Relaxed structures: Fm-3m SrS(100) on P-62m SrAs(10-10)

6 cells of SrS(100) on 2 of SrAs(10-10), with [011] along [1-210]; the film is strained by −2.3% and −3.0% in the plane and +1.1% along its normal. The learned potential PET-MAD placed the film on the substrate, for up to three pairs of terminations. DFT then relaxed up to 6 Å on each side of the interface, with the rest of the substrate held and the rest of the film rigid, and the same atoms of each slab alone.

The strained slab of Fm-3m SrS(100) alone (36 S and 36 Sr atoms), relaxed in r2SCAN+rVV10:
72
Lattice="0 8.2628 0 -12.4844 0 0 0 0 28.8" pbc="T T F"
S -8.816 1.849 6.818
S -4.656 1.848 6.818
S -0.493 1.848 6.816
S -8.817 5.981 6.82
S -4.655 5.981 6.817
S -0.493 5.981 6.817
Sr -10.897 3.914 6.863
Sr -6.735 3.914 6.861
Sr -2.574 3.914 6.863
Sr -10.897 8.045 6.861
Sr -6.736 8.046 6.864
Sr -2.574 8.045 6.86
Sr -8.819 1.848 9.833
Sr -4.657 1.848 9.834
Sr -0.497 1.847 9.834
Sr -8.82 5.978 9.835
Sr -4.658 5.979 9.833
Sr -0.496 5.98 9.832
S -10.901 3.914 9.852
S -6.739 3.915 9.851
S -2.578 3.914 9.852
S -10.9 8.046 9.851
S -6.74 8.045 9.852
S -2.578 8.046 9.851
S -8.821 1.846 12.88
S -4.659 1.846 12.88
S -0.498 1.846 12.88
Sr -10.901 3.912 12.88
Sr -6.74 3.912 12.88
Sr -2.578 3.912 12.88
S -8.821 5.977 12.88
S -4.659 5.977 12.88
S -0.498 5.977 12.88
Sr -10.901 8.043 12.88
Sr -6.74 8.043 12.88
Sr -2.578 8.043 12.88
Sr -8.821 1.846 15.924
Sr -4.659 1.846 15.924
Sr -0.498 1.846 15.924
S -10.901 3.912 15.924
S -6.74 3.912 15.924
S -2.578 3.912 15.924
Sr -8.821 5.977 15.924
Sr -4.659 5.977 15.924
Sr -0.498 5.977 15.924
S -10.901 8.043 15.924
S -6.74 8.043 15.924
S -2.578 8.043 15.924
S -8.817 1.851 18.952
S -4.655 1.851 18.952
S -0.494 1.851 18.952
Sr -10.898 3.915 18.97
Sr -6.736 3.915 18.97
Sr -2.575 3.915 18.97
S -8.817 5.983 18.952
S -4.655 5.983 18.952
S -0.494 5.983 18.952
Sr -10.898 8.046 18.97
Sr -6.736 8.046 18.97
Sr -2.575 8.046 18.97
Sr -8.816 1.849 21.941
Sr -4.654 1.849 21.941
Sr -0.492 1.849 21.941
Sr -8.816 5.981 21.941
Sr -4.654 5.981 21.941
Sr -0.492 5.981 21.941
S -10.896 3.916 21.984
S -6.735 3.916 21.984
S -2.573 3.916 21.984
S -10.896 8.048 21.984
S -6.735 8.048 21.984
S -2.573 8.048 21.984
